Relaxed structures from a DFT study of these cases:
- bulk polar (Pca21) Hf0.5Zr0.5O2; ordered alloy, stress-free
- bulk rutile IrO2; stress-free
- a shorted capacitor of polar (Pca21) Hf0.5Zr0.5O2 (001) between O-ended IrO2(100) electrodes; 8 cation planes thick, ordered alloy, rutile IrO2 strained to fit the film, abrupt single-domain model

They can include metastable forms, forms that only their symmetry keeps from distorting, and reference structures, such as a clean host or a free molecule. Many lattices were held, and may come from another functional. Learned potentials proposed many of the starting structures, and made any amorphous part.

A periodic stack of film and electrode (24 Hf, 30 Ir, 156 O and 24 Zr atoms), relaxed in r2SCAN+rVV10 with its third lattice vector free:
234
Lattice="5.2453 0 0 0.0046 15.1053 0 1.6069 3.6454 32.4963" pbc="T T T"
O 3.543 11.171 0.732
O 0.875 1.475 0.811
O 0.89 11.545 0.845
O 4.035 6.233 0.866
O 1.44 6.312 0.933
O 1.455 8.913 0.882
O 4.117 3.687 0.954
O 3.984 13.753 1.082
O 3.594 1.17 1.216
O 4.129 8.741 1.204
O 1.341 14.065 1.213
O 1.471 3.805 1.345
Hf 0.222 7.434 2.236
Zr 2.842 5.126 2.252
Zr 2.643 10.115 2.309
Hf 5.191 2.498 2.434
Hf 5.272 12.675 2.404
Zr 2.643 15.026 2.548
O 1.624 1.458 3.339
O 4.35 11.103 3.269
O 1.711 11.603 3.303
O 4.43 6.132 3.369
O 1.781 6.459 3.367
O 4.278 1.07 3.564
O 3.531 3.697 3.595
O 0.871 8.863 3.578
O 3.657 13.672 3.728
O 0.827 3.742 3.826
O 3.44 8.84 3.75
O 0.983 13.963 3.764
Zr 2.312 2.579 4.933
Hf 4.905 9.942 4.895
Hf 4.946 4.94 4.996
Zr 2.323 7.62 4.966
Zr 2.303 12.62 5.014
Hf 4.939 15.002 5.074
O 3.235 5.988 5.821
O 3.235 11.006 5.83
O 0.575 11.56 5.824
O 3.207 0.934 5.89
O 0.633 1.46 5.937
O 0.627 6.526 5.884
O 3.92 3.574 6.22
O 1.265 8.961 6.231
O 1.286 3.895 6.288
O 3.92 8.617 6.267
O 3.896 13.643 6.306
O 1.269 13.941 6.307
Hf 5.228 2.582 7.527
Zr 2.599 4.972 7.494
Hf 5.253 7.618 7.51
Zr 2.616 9.972 7.502
Hf 5.23 12.613 7.519
Zr 2.581 15.032 7.54
O 4.354 6.012 8.35
O 1.709 11.602 8.346
O 4.295 0.99 8.435
O 1.672 1.527 8.414
O 1.708 6.594 8.393
O 4.314 11.039 8.422
O 3.635 3.625 8.765
O 1.008 3.922 8.817
O 3.65 8.647 8.839
O 1.005 8.971 8.834
O 0.975 13.962 8.832
O 3.621 13.687 8.85
Hf 4.943 4.965 10.025
Zr 2.326 2.57 10.053
Zr 2.296 7.648 10.077
Hf 4.91 9.967 10.094
Zr 2.31 12.606 10.059
Hf 4.913 14.99 10.065
O 3.222 5.991 10.83
O 0.577 1.49 10.91
O 0.567 11.593 10.909
O 0.619 6.535 10.999
O 3.212 10.998 10.965
O 3.255 16.082 11.011
O 3.919 3.619 11.259
O 1.252 3.884 11.345
O 3.916 8.622 11.422
O 1.278 8.978 11.417
O 3.911 13.669 11.413
O 1.278 13.958 11.357
Hf 5.171 2.549 12.548
Zr 2.559 5.013 12.494
Hf 5.241 12.611 12.615
Zr 2.567 14.966 12.609
Hf 5.304 7.682 12.664
Zr 2.672 9.972 12.711
O 1.614 1.508 13.341
O 4.305 6.062 13.436
O 1.743 11.652 13.448
O 1.703 6.574 13.514
O 4.41 11.001 13.53
O 3.609 3.671 13.692
O 4.15 16.23 13.746
O 1.007 3.85 13.874
O 0.947 14.012 13.897
O 3.744 8.594 14.006
O 1.102 9.001 13.997
O 3.617 13.679 13.977
Zr 2.418 2.486 14.967
Hf 4.949 4.952 14.979
Zr 2.268 12.609 15.211
Hf 4.816 14.918 15.239
Zr 2.33 7.608 15.269
Hf 4.896 9.892 15.321
O 3.221 10.979 15.902
O 0.892 6.22 16.036
O 0.965 16.328 15.97
O 3.84 3.683 16.109
O 3.541 6.157 16.264
O 1.228 3.663 16.418
O 6.004 11.327 16.365
O 0.977 13.835 16.368
O 3.564 16.314 16.382
O 1.094 8.719 16.504
O 3.724 8.672 16.604
O 3.671 13.719 16.572
Hf 5.025 2.541 17.42
Zr 2.146 15.211 17.519
Zr 2.447 4.846 17.604
Hf 5.049 7.247 17.578
Zr 2.335 10.096 17.721
Hf 5.253 12.673 17.864
O 5.596 16.014 18.431
O 1.493 6.338 18.527
O 3.704 11.341 18.451
O 3.539 3.439 18.561
O 1.721 13.577 18.678
O 4.068 5.961 18.92
O 5.08 8.652 18.869
O 6.079 3.536 19.026
O 6.164 11.119 19.135
O 2.503 8.712 19.248
O 2.723 16.1 19.292
O 4.381 13.656 19.422
Ir 4.472 4.301 20.122
Ir 2.638 6.868 20.129
Ir 1.053 16.879 20.159
Ir 6.155 9.362 20.266
Ir 4.474 11.834 20.29
Ir 2.728 14.326 20.27
O 4.683 2.558 21.019
O 2.843 5.068 20.973
O 1.114 7.618 21.125
O 4.577 10.071 21.145
O 2.866 12.564 21.143
O 1.144 15.133 21.088
O 5.496 5.084 21.619
O 2.028 2.571 21.658
O 3.713 7.548 21.661
O 1.976 10.092 21.743
O 3.768 15.135 21.723
O 5.476 12.583 21.801
Ir 1.867 4.344 22.509
Ir 3.656 16.945 22.524
Ir 5.319 6.817 22.552
Ir 3.561 9.31 22.599
Ir 1.855 11.845 22.628
Ir 5.379 14.403 22.583
O 3.494 3.618 23.39
O 1.698 6.092 23.42
O 5.262 16.205 23.415
O 5.166 8.565 23.463
O 3.448 11.078 23.487
O 1.734 13.646 23.462
O 6.119 3.617 24.045
O 2.648 16.206 24.04
O 4.317 6.087 24.066
O 2.55 8.572 24.095
O 6.073 11.096 24.105
O 4.368 13.65 24.076
Ir 4.493 4.325 24.937
Ir 4.471 11.865 24.95
Ir 2.769 14.424 24.926
Ir 6.282 16.949 24.921
Ir 2.698 6.803 24.955
Ir 6.184 9.315 24.961
O 2.864 5.031 25.828
O 6.325 7.537 25.838
O 4.579 10.079 25.826
O 2.867 12.638 25.795
O 6.415 15.184 25.792
O 4.673 17.669 25.812
O 1.963 10.084 26.433
O 5.501 12.658 26.396
O 3.801 15.189 26.402
O 2.053 17.669 26.441
O 5.496 5.03 26.481
O 3.71 7.537 26.469
Ir 3.556 9.323 27.319
Ir 1.833 11.876 27.274
Ir 5.39 14.432 27.275
Ir 3.661 16.936 27.32
Ir 1.875 4.3 27.368
Ir 5.318 6.8 27.36
O 3.422 11.114 28.14
O 1.716 13.642 28.142
O 1.691 6.065 28.234
O 5.152 8.59 28.203
O 5.248 16.185 28.231
O 3.492 3.561 28.263
O 6.049 11.142 28.747
O 4.347 13.644 28.683
O 2.607 16.133 28.726
O 2.517 8.599 28.799
O 6.147 3.545 28.886
O 4.3 6.068 28.85
Ir 4.456 11.907 29.595
Ir 2.8 14.389 29.594
Ir 2.701 6.858 29.72
Ir 6.207 9.413 29.666
Ir 4.558 4.329 29.757
Ir 6.363 16.882 29.752
O 2.85 12.671 30.547
O 6.318 7.663 30.633
O 4.571 10.16 30.571
O 6.503 15.054 30.618
O 3.007 5.122 30.762
O 3.904 15.124 30.913
O 4.95 17.776 30.934
O 5.575 5.118 31.25
O 1.915 10.129 31.154
O 5.435 12.591 31.185
O 3.515 7.687 31.344
O 2.29 17.451 31.254
Hf 6.689 13.725 32.338
Hf 6.594 3.715 32.399
Hf 1.878 8.515 32.419
Zr 4.424 11.263 32.389
Zr 3.971 16.422 32.361
Zr 4.129 6.075 32.48

A periodic stack of film and electrode (24 Hf, 30 Ir, 155 O and 24 Zr atoms), relaxed in r2SCAN+rVV10 with its third lattice vector free:
233
Lattice="5.2453 0 0 0.0046 15.1053 0 1.6408 3.574 32.4342" pbc="T T T"
O 3.595 11.178 0.72
O 0.901 1.453 0.811
O 0.938 11.508 0.849
O 4.133 3.678 0.946
O 4.063 6.219 0.888
O 1.469 6.295 0.925
O 1.497 8.889 0.884
O 4.007 13.754 1.068
O 3.614 1.168 1.209
O 4.176 8.738 1.193
O 1.365 14.039 1.198
O 1.485 3.789 1.341
Hf 0.244 7.41 2.231
Zr 2.855 5.108 2.253
Zr 2.668 10.13 2.272
Hf 5.205 2.484 2.425
Hf 5.286 12.657 2.379
Zr 2.652 15.018 2.529
O 1.631 1.442 3.338
O 4.362 11.103 3.267
O 1.718 11.581 3.302
O 4.431 6.136 3.383
O 1.786 6.431 3.372
O 4.285 1.064 3.558
O 3.544 3.685 3.592
O 0.85 8.821 3.596
O 3.417 8.857 3.746
O 3.659 13.666 3.712
O 0.985 13.946 3.745
O 0.836 3.73 3.821
Zr 2.323 2.567 4.926
Hf 4.907 9.932 4.885
Hf 4.959 4.933 4.992
Zr 2.329 7.616 4.955
Zr 2.313 12.608 4.998
Hf 4.95 14.989 5.058
O 3.253 5.99 5.829
O 3.247 11.004 5.838
O 0.586 11.541 5.819
O 3.223 0.931 5.887
O 0.646 1.441 5.936
O 0.65 6.5 5.904
O 3.931 3.571 6.213
O 1.273 8.944 6.236
O 1.299 3.877 6.283
O 3.927 8.608 6.263
O 3.905 13.637 6.291
O 1.278 13.924 6.29
Hf 5.231 2.569 7.516
Zr 2.599 4.969 7.485
Hf 5.255 7.607 7.506
Zr 2.618 9.964 7.496
Hf 5.229 12.596 7.502
Zr 2.579 15.023 7.523
O 1.707 11.587 8.338
O 4.289 0.989 8.432
O 1.669 1.51 8.413
O 4.346 6.017 8.364
O 1.693 6.567 8.425
O 4.311 11.034 8.429
O 3.634 3.625 8.757
O 1.004 3.908 8.809
O 3.644 8.641 8.844
O 0.998 8.955 8.84
O 3.615 13.683 8.834
O 0.97 13.946 8.813
Zr 2.333 2.56 10.039
Hf 4.953 4.96 10.022
Zr 2.313 12.592 10.042
Hf 4.917 14.982 10.046
Zr 2.297 7.642 10.079
Hf 4.904 9.956 10.094
O 3.245 6.004 10.843
O 0.586 1.472 10.906
O 0.565 11.582 10.892
O 3.207 10.984 10.965
O 3.269 16.084 11.01
O 0.656 6.493 11.062
O 3.923 3.623 11.248
O 1.262 3.865 11.334
O 1.278 13.944 11.334
O 3.919 8.613 11.442
O 1.277 8.959 11.427
O 3.909 13.663 11.391
Hf 5.164 2.544 12.531
Zr 2.538 5.026 12.482
Hf 5.231 12.6 12.589
Zr 2.556 14.962 12.582
Hf 5.299 7.673 12.683
Zr 2.665 9.962 12.717
O 1.609 1.498 13.33
O 4.268 6.075 13.442
O 1.74 11.653 13.409
O 4.407 10.988 13.515
O 1.659 6.527 13.606
O 3.587 3.688 13.677
O 4.14 16.243 13.74
O 0.977 3.837 13.859
O 0.933 14.002 13.866
O 3.719 8.581 14.044
O 1.087 8.989 14.011
O 3.606 13.685 13.954
Zr 2.433 2.48 14.936
Hf 4.957 4.975 14.969
Zr 2.259 12.596 15.175
Hf 4.822 14.918 15.21
Zr 2.324 7.594 15.306
Hf 4.886 9.895 15.315
O 3.159 10.926 15.846
O 0.971 16.341 15.946
O 3.87 3.683 16.095
O 6.026 6.303 16.088
O 3.49 6.16 16.283
O 5.956 11.363 16.275
O 0.991 13.847 16.331
O 1.25 3.696 16.383
O 3.571 16.305 16.362
O 1.103 8.741 16.542
O 3.687 13.699 16.545
O 3.796 8.685 16.707
Hf 5.064 2.52 17.38
Zr 2.169 15.181 17.499
Zr 2.48 4.79 17.607
Hf 5.084 7.302 17.662
Zr 2.318 10.081 17.72
Hf 5.246 12.675 17.81
O 3.709 11.322 18.383
O 5.617 15.973 18.389
O 3.575 3.389 18.537
O 1.52 6.306 18.494
O 1.74 13.506 18.627
O 4.163 5.954 18.925
O 6.129 3.482 18.991
O 6.094 10.997 19.012
O 2.516 8.613 19.155
O 2.753 16.036 19.274
O 4.422 13.603 19.419
Ir 5.948 9.095 19.848
Ir 4.518 4.243 20.095
Ir 2.666 6.801 20.083
Ir 1.077 16.814 20.127
Ir 4.493 11.744 20.217
Ir 2.745 14.249 20.232
O 2.874 4.997 20.927
O 6.29 7.495 20.936
O 4.49 9.888 20.875
O 4.702 2.488 20.97
O 1.152 15.054 21.035
O 2.884 12.468 21.082
O 2.051 2.496 21.63
O 5.521 5.004 21.601
O 3.713 7.466 21.617
O 3.779 15.052 21.689
O 1.921 9.975 21.759
O 5.487 12.472 21.755
Ir 1.904 4.276 22.468
Ir 5.356 6.762 22.475
Ir 3.585 9.251 22.478
Ir 5.399 14.314 22.53
Ir 3.685 16.869 22.479
Ir 1.881 11.746 22.562
O 3.537 3.552 23.336
O 1.753 6.047 23.335
O 5.216 8.518 23.352
O 3.504 11.014 23.38
O 1.764 13.572 23.392
O 5.294 16.124 23.356
O 6.16 3.55 23.998
O 4.384 6.041 24.016
O 2.62 8.538 24.036
O 6.11 11.031 24.049
O 4.391 13.57 24.02
O 2.68 16.131 23.992
Ir 4.534 4.265 24.877
Ir 2.743 6.748 24.877
Ir 6.219 9.244 24.879
Ir 4.493 11.784 24.878
Ir 2.788 14.345 24.862
Ir 6.312 16.877 24.862
O 4.604 9.995 25.748
O 2.882 12.552 25.722
O 6.436 15.108 25.726
O 4.702 17.602 25.746
O 2.899 4.972 25.753
O 6.359 7.466 25.753
O 5.514 12.575 26.335
O 3.822 15.112 26.34
O 5.534 4.964 26.419
O 3.745 7.469 26.402
O 1.982 10.003 26.371
O 2.086 17.602 26.376
Ir 3.586 9.252 27.25
Ir 1.852 11.797 27.21
Ir 5.412 14.354 27.208
Ir 1.915 4.237 27.297
Ir 5.358 6.737 27.287
Ir 3.693 16.865 27.252
O 5.187 8.524 28.13
O 3.443 11.041 28.077
O 1.739 13.566 28.073
O 3.533 3.494 28.19
O 1.732 6.001 28.162
O 5.28 16.111 28.163
O 4.37 13.567 28.616
O 2.551 8.533 28.735
O 6.068 11.07 28.687
O 2.642 16.061 28.653
O 6.189 3.476 28.813
O 4.342 6.003 28.78
Ir 4.475 11.834 29.536
Ir 2.825 14.316 29.52
Ir 6.232 9.341 29.602
Ir 4.601 4.261 29.684
Ir 2.74 6.789 29.65
Ir 6.401 16.812 29.679
O 4.594 10.084 30.512
O 2.864 12.606 30.496
O 6.357 7.589 30.566
O 6.536 14.985 30.55
O 3.05 5.052 30.693
O 3.936 15.042 30.843
O 4.992 17.706 30.862
O 1.925 10.06 31.102
O 5.458 12.526 31.122
O 5.622 5.044 31.179
O 2.335 17.372 31.18
O 3.558 7.611 31.277
Hf 6.771 13.627 32.247
Hf 6.646 3.64 32.321
Hf 1.927 8.435 32.349
Zr 4.501 11.175 32.334
Zr 4.031 16.341 32.28
Zr 4.178 5.998 32.408
